Relaxed structures from a DFT study of SiMe3Cl adsorbed on amorphous HfO2 with 6.7 F per nm²

They can include metastable forms and reference structures, such as a clean host or a free molecule. Learned potentials proposed many of the starting structures, and made any amorphous part.

A slab (C3ClF8H15Hf28O55Si), relaxed in r2SCAN+rVV10 with the first 49 atoms held:
111
Lattice="11.0452 0 0 -0.3012 10.8186 0 0 0 34" pbc="T T F"
H 3.936 6.808 5
O 4.146 7.473 5.655
H 0.503 1.544 6.021
H 2.618 3.776 6.006
O 1.034 0.885 6.479
O 1.971 3.436 6.627
H 6.892 8.544 6.691
O 1.544 9.102 6.869
O 9.528 8.735 7.066
Hf 3.057 7.979 7.209
H 4.377 10.627 7.22
O 2.018 6.307 7.3
O 4.565 9.685 7.311
O 6.901 8.257 7.61
Hf -0.088 9.996 7.559
O 10.165 4.413 7.75
Hf 2.333 1.742 7.914
O 4.261 1.958 7.916
Hf 1.026 4.792 7.981
H 6.879 6.044 7.958
O 9.872 0.572 8.287
O 6.962 5.309 8.578
O 7.571 2.533 8.751
Hf 8.725 8.243 8.782
O 1.72 0.124 8.932
Hf 5.617 9.168 9.042
O 1.548 3.061 9.13
Hf 8.717 4.309 9.109
O 3.958 7.954 9.117
Hf 5.618 2.347 9.356
O 9.403 6.454 9.389
O 10.53 9.066 9.431
O 5.564 0.263 9.567
Hf 8.797 1.012 9.78
O 7.66 9.826 9.836
O 0.983 5.385 9.872
O 5.046 4.194 9.951
O 6.887 7.56 9.973
O 9.74 2.813 10.215
Hf 6.206 5.764 10.69
O 1.466 8.172 10.661
Hf 0.733 10.249 10.7
Hf -0.152 6.857 10.828
Hf 0.517 3.438 10.92
O 7.726 4.499 10.956
O 4.279 2.079 11.061
O 6.846 1.814 11.203
Hf 3.387 7.977 11.179
O 5.192 9.052 11.168
O 9.964 0.179 11.249
O 0.984 1.499 11.357
O 4.179 6.146 11.36
O 10.299 5.041 11.614
O 2.767 10.185 11.581
Hf 5.181 0.325 11.651
Hf 4.036 3.958 11.816
O 9.4 8.117 11.817
Hf 7.381 8.714 11.761
O 2.049 4.098 12.192
O 6.858 6.839 12.39
Hf 7.391 3.191 12.6
O 6.698 10.458 12.573
O 5.775 4.407 12.654
O 0.413 9.886 12.729
O 0.403 6.851 12.936
Hf 10.732 1.057 12.986
O 2.973 8.086 13.239
O 8.796 1.776 13.27
O -0.042 3.138 13.255
O 4.419 0.149 13.531
O 3.799 2.739 13.547
Hf 10.304 5.12 13.601
Hf 2.227 10.106 13.739
O 8.317 4.727 13.753
Hf 10.118 8.598 13.76
O 7.872 8.634 13.935
O 1.526 1.17 14.036
O 6.42 1.945 14.006
Hf 1.919 3.294 14.128
Hf 7.795 0.302 14.239
Hf 7.492 6.59 14.244
O 9.512 10.506 14.325
O 3.314 5.165 14.391
Hf 1.906 6.853 14.408
O 9.491 6.804 14.631
F 5.478 7.11 14.773
Hf 4.634 1.597 14.922
O 0.854 5.017 14.85
O 0.946 8.604 14.874
F 3.343 0 15.637
F 6.256 0.122 15.653
F 5.204 3.511 15.817
Hf 4.639 5.491 15.786
F 2.863 2.621 15.877
F 6.781 5.55 15.922
F 3.173 7.054 16.061
H 0.565 0.096 16.33
Cl 8.736 1.807 16.5
H 8.682 9.197 16.509
C 0.411 0.363 17.375
H 0.882 1.333 17.547
C 8.489 9.588 17.51
F 4.242 5.302 17.635
H 7.41 9.683 17.642
Si 9.663 0.384 17.807
H 0.637 10.44 17.982
H 8.856 8.843 18.223
C 9.316 1.037 19.506
H 9.742 2.032 19.642
H 8.244 1.094 19.702
H 9.763 0.376 20.254

A slab (C3ClF8H15Hf28O55Si), relaxed in r2SCAN+rVV10 with the first 49 atoms held:
111
Lattice="11.0452 0 0 -0.3012 10.8186 0 0 0 34" pbc="T T F"
H 3.936 6.808 5
O 4.146 7.473 5.655
H 0.503 1.544 6.021
H 2.618 3.776 6.006
O 1.034 0.885 6.479
O 1.971 3.436 6.627
H 6.892 8.544 6.691
O 1.544 9.102 6.869
O 9.528 8.735 7.066
Hf 3.057 7.979 7.209
H 4.377 10.627 7.22
O 2.018 6.307 7.3
O 4.565 9.685 7.311
O 6.901 8.257 7.61
Hf -0.088 9.996 7.559
O 10.165 4.413 7.75
Hf 2.333 1.742 7.914
O 4.261 1.958 7.916
Hf 1.026 4.792 7.981
H 6.879 6.044 7.958
O 9.872 0.572 8.287
O 6.962 5.309 8.578
O 7.571 2.533 8.751
Hf 8.725 8.243 8.782
O 1.72 0.124 8.932
Hf 5.617 9.168 9.042
O 1.548 3.061 9.13
Hf 8.717 4.309 9.109
O 3.958 7.954 9.117
Hf 5.618 2.347 9.356
O 9.403 6.454 9.389
O 10.53 9.066 9.431
O 5.564 0.263 9.567
Hf 8.797 1.012 9.78
O 7.66 9.826 9.836
O 0.983 5.385 9.872
O 5.046 4.194 9.951
O 6.887 7.56 9.973
O 9.74 2.813 10.215
Hf 6.206 5.764 10.69
O 1.466 8.172 10.661
Hf 0.733 10.249 10.7
Hf -0.152 6.857 10.828
Hf 0.517 3.438 10.92
O 7.726 4.499 10.956
O 4.279 2.079 11.061
O 6.846 1.814 11.203
Hf 3.387 7.977 11.179
O 5.192 9.052 11.168
O 9.964 0.179 11.249
O 0.984 1.5 11.357
O 4.179 6.146 11.36
O 10.299 5.041 11.614
O 2.767 10.185 11.581
Hf 5.181 0.325 11.652
Hf 4.036 3.958 11.815
O 9.4 8.117 11.818
Hf 7.381 8.714 11.761
O 2.049 4.098 12.192
O 6.858 6.839 12.39
Hf 7.391 3.191 12.6
O 6.698 10.458 12.573
O 5.774 4.408 12.654
O 0.412 9.886 12.729
O 0.402 6.851 12.936
Hf 10.732 1.057 12.986
O 2.973 8.086 13.239
O 8.796 1.776 13.269
O -0.043 3.138 13.255
O 4.419 0.149 13.531
O 3.799 2.739 13.547
Hf 10.304 5.12 13.601
Hf 2.226 10.106 13.739
O 8.317 4.727 13.753
Hf 10.117 8.598 13.761
O 7.872 8.634 13.936
O 1.526 1.17 14.036
O 6.419 1.945 14.004
Hf 1.918 3.294 14.128
Hf 7.795 0.303 14.239
Hf 7.492 6.59 14.244
O 9.511 10.506 14.327
O 3.314 5.165 14.391
Hf 1.906 6.853 14.408
O 9.491 6.804 14.632
F 5.477 7.11 14.773
Hf 4.634 1.597 14.922
O 0.854 5.017 14.85
O 0.946 8.604 14.874
F 3.342 0.001 15.638
F 6.256 0.126 15.655
F 5.204 3.511 15.817
Hf 4.638 5.491 15.786
F 2.863 2.621 15.878
F 6.78 5.55 15.922
F 3.173 7.054 16.061
H 0.543 0.025 16.352
Cl 8.738 1.826 16.486
H 8.63 9.22 16.538
C 0.392 0.347 17.383
H 0.875 1.318 17.506
C 8.443 9.624 17.535
F 4.242 5.302 17.635
H 7.365 9.739 17.665
Si 9.644 0.409 17.813
H 0.608 10.45 18.028
H 8.797 8.881 18.256
C 9.31 1.095 19.502
H 9.755 2.084 19.621
H 8.239 1.177 19.696
H 9.743 0.439 20.262

A slab (C3ClF8H15Hf28O55Si), relaxed in r2SCAN+rVV10 with the first 49 atoms held:
111
Lattice="11.0452 0 0 -0.3012 10.8186 0 0 0 34" pbc="T T F"
H 3.936 6.808 5
O 4.146 7.473 5.655
H 0.503 1.544 6.021
H 2.618 3.776 6.006
O 1.034 0.885 6.479
O 1.971 3.436 6.627
H 6.892 8.544 6.691
O 1.544 9.102 6.869
O 9.528 8.735 7.066
Hf 3.057 7.979 7.209
H 4.377 10.627 7.22
O 2.018 6.307 7.3
O 4.565 9.685 7.311
O 6.901 8.257 7.61
Hf -0.088 9.996 7.559
O 10.165 4.413 7.75
Hf 2.333 1.742 7.914
O 4.261 1.958 7.916
Hf 1.026 4.792 7.981
H 6.879 6.044 7.958
O 9.872 0.572 8.287
O 6.962 5.309 8.578
O 7.571 2.533 8.751
Hf 8.725 8.243 8.782
O 1.72 0.124 8.932
Hf 5.617 9.168 9.042
O 1.548 3.061 9.13
Hf 8.717 4.309 9.109
O 3.958 7.954 9.117
Hf 5.618 2.347 9.356
O 9.403 6.454 9.389
O 10.53 9.066 9.431
O 5.564 0.263 9.567
Hf 8.797 1.012 9.78
O 7.66 9.826 9.836
O 0.983 5.385 9.872
O 5.046 4.194 9.951
O 6.887 7.56 9.973
O 9.74 2.813 10.215
Hf 6.206 5.764 10.69
O 1.466 8.172 10.661
Hf 0.733 10.249 10.7
Hf -0.152 6.857 10.828
Hf 0.517 3.438 10.92
O 7.726 4.499 10.956
O 4.279 2.079 11.061
O 6.846 1.814 11.203
Hf 3.387 7.977 11.179
O 5.192 9.052 11.168
O 9.955 0.185 11.263
O 0.986 1.502 11.348
O 4.183 6.148 11.361
O 10.293 5.046 11.61
O 2.787 10.203 11.588
Hf 5.151 0.309 11.659
Hf 7.387 8.711 11.734
Hf 4.03 3.963 11.801
O 9.412 8.121 11.801
O 2.047 4.119 12.179
O 6.858 6.841 12.39
O 6.684 10.446 12.514
Hf 7.376 3.162 12.63
O 5.768 4.378 12.658
O 0.43 9.901 12.721
O 0.396 6.864 12.928
Hf 10.748 1.077 12.989
O -0.04 3.159 13.241
O 2.969 8.104 13.233
O 8.818 1.799 13.32
O 3.781 2.769 13.544
O 4.451 0.155 13.585
Hf 10.283 5.133 13.592
Hf 2.231 10.125 13.75
O 8.294 4.746 13.759
Hf 10.139 8.616 13.752
O 7.902 8.679 13.889
O 1.542 1.201 14.025
O 6.434 1.854 14.123
Hf 1.903 3.335 14.12
Hf 7.86 0.186 14.178
Hf 7.501 6.624 14.243
O 9.574 10.521 14.341
O 3.296 5.231 14.377
Hf 1.89 6.869 14.393
O 9.49 6.828 14.619
F 5.472 7.183 14.726
O 0.83 5.039 14.843
Hf 4.599 1.672 14.941
O 0.952 8.63 14.865
F 3.309 0.01 15.636
F 5.211 3.663 15.661
Hf 4.627 5.594 15.766
F 2.827 2.718 15.872
F 6.778 5.673 15.948
F 6.69 10.655 15.88
F 3.133 7.113 16.059
H 4.623 9.058 16.699
Cl 5.147 1.506 17.626
F 4.264 5.376 17.621
C 4.945 9.073 17.739
H 1.942 10.434 17.713
H 6.035 9.099 17.765
H 4.592 8.156 18.222
Si 4.229 10.523 18.634
C 2.381 10.55 18.703
H 2.32 0.662 19.142
H 2.04 9.723 19.333
H 6.379 0.002 20.251
C 4.99 10.757 20.311
H 4.92 0.843 20.795
H 4.737 9.905 20.948

A slab (C3ClF8H15Hf28O55Si), relaxed in r2SCAN+rVV10 with the first 49 atoms held:
111
Lattice="11.0452 0 0 -0.3012 10.8186 0 0 0 34" pbc="T T F"
H 3.936 6.808 5
O 4.146 7.473 5.655
H 0.503 1.544 6.021
H 2.618 3.776 6.006
O 1.034 0.885 6.479
O 1.971 3.436 6.627
H 6.892 8.544 6.691
O 1.544 9.102 6.869
O 9.528 8.735 7.066
Hf 3.057 7.979 7.209
H 4.377 10.627 7.22
O 2.018 6.307 7.3
O 4.565 9.685 7.311
O 6.901 8.257 7.61
Hf -0.088 9.996 7.559
O 10.165 4.413 7.75
Hf 2.333 1.742 7.914
O 4.261 1.958 7.916
Hf 1.026 4.792 7.981
H 6.879 6.044 7.958
O 9.872 0.572 8.287
O 6.962 5.309 8.578
O 7.571 2.533 8.751
Hf 8.725 8.243 8.782
O 1.72 0.124 8.932
Hf 5.617 9.168 9.042
O 1.548 3.061 9.13
Hf 8.717 4.309 9.109
O 3.958 7.954 9.117
Hf 5.618 2.347 9.356
O 9.403 6.454 9.389
O 10.53 9.066 9.431
O 5.564 0.263 9.567
Hf 8.797 1.012 9.78
O 7.66 9.826 9.836
O 0.983 5.385 9.872
O 5.046 4.194 9.951
O 6.887 7.56 9.973
O 9.74 2.813 10.215
Hf 6.206 5.764 10.69
O 1.466 8.172 10.661
Hf 0.733 10.249 10.7
Hf -0.152 6.857 10.828
Hf 0.517 3.438 10.92
O 7.726 4.499 10.956
O 4.279 2.079 11.061
O 6.846 1.814 11.203
Hf 3.387 7.977 11.179
O 5.192 9.052 11.168
O 9.951 0.181 11.264
O 0.981 1.491 11.349
O 4.179 6.146 11.357
O 10.302 5.046 11.626
O 2.77 10.195 11.588
Hf 5.162 0.323 11.65
Hf 7.389 8.708 11.746
Hf 4.039 3.962 11.812
O 9.404 8.118 11.822
O 2.058 4.096 12.184
O 6.846 6.847 12.388
O 6.704 10.458 12.53
Hf 7.391 3.186 12.6
O 5.776 4.402 12.655
O 0.414 9.89 12.735
O 0.398 6.853 12.941
Hf 10.739 1.06 12.995
O -0.026 3.14 13.213
O 2.985 8.092 13.233
O 8.803 1.781 13.306
O 3.801 2.725 13.539
O 4.449 0.117 13.554
Hf 10.299 5.107 13.619
O 8.299 4.759 13.713
Hf 10.124 8.606 13.772
Hf 2.228 10.109 13.756
O 7.868 8.658 13.925
O 1.54 1.174 14.031
O 6.415 1.918 13.982
Hf 1.92 3.292 14.12
Hf 7.796 0.254 14.19
Hf 7.493 6.599 14.238
O 3.337 5.162 14.363
Hf 1.916 6.853 14.39
O 9.513 10.515 14.351
O 9.488 6.812 14.634
O 0.883 5.03 14.837
F 5.479 7.116 14.775
Hf 4.642 1.607 14.912
O 0.964 8.604 14.869
F 3.362 0.024 15.649
F 6.435 0.18 15.73
F 5.236 3.51 15.794
Hf 4.642 5.485 15.77
F 2.884 2.644 15.867
F 6.787 5.557 15.92
Cl 9.675 3.041 16.14
F 3.171 7.032 16.059
H 10.204 6.205 17.109
H 1.517 4.291 17.559
F 4.216 5.254 17.61
H 8.6 5.793 17.734
C 9.672 5.692 17.913
Si 10.166 3.908 18.016
H 1.248 2.649 18.144
C 0.941 3.689 18.264
H 9.911 6.196 18.853
H 8.081 3.059 19.026
H 9.405 1.907 19.249
C 9.146 2.967 19.248
H 1.218 4.011 19.271
H 9.316 3.357 20.255
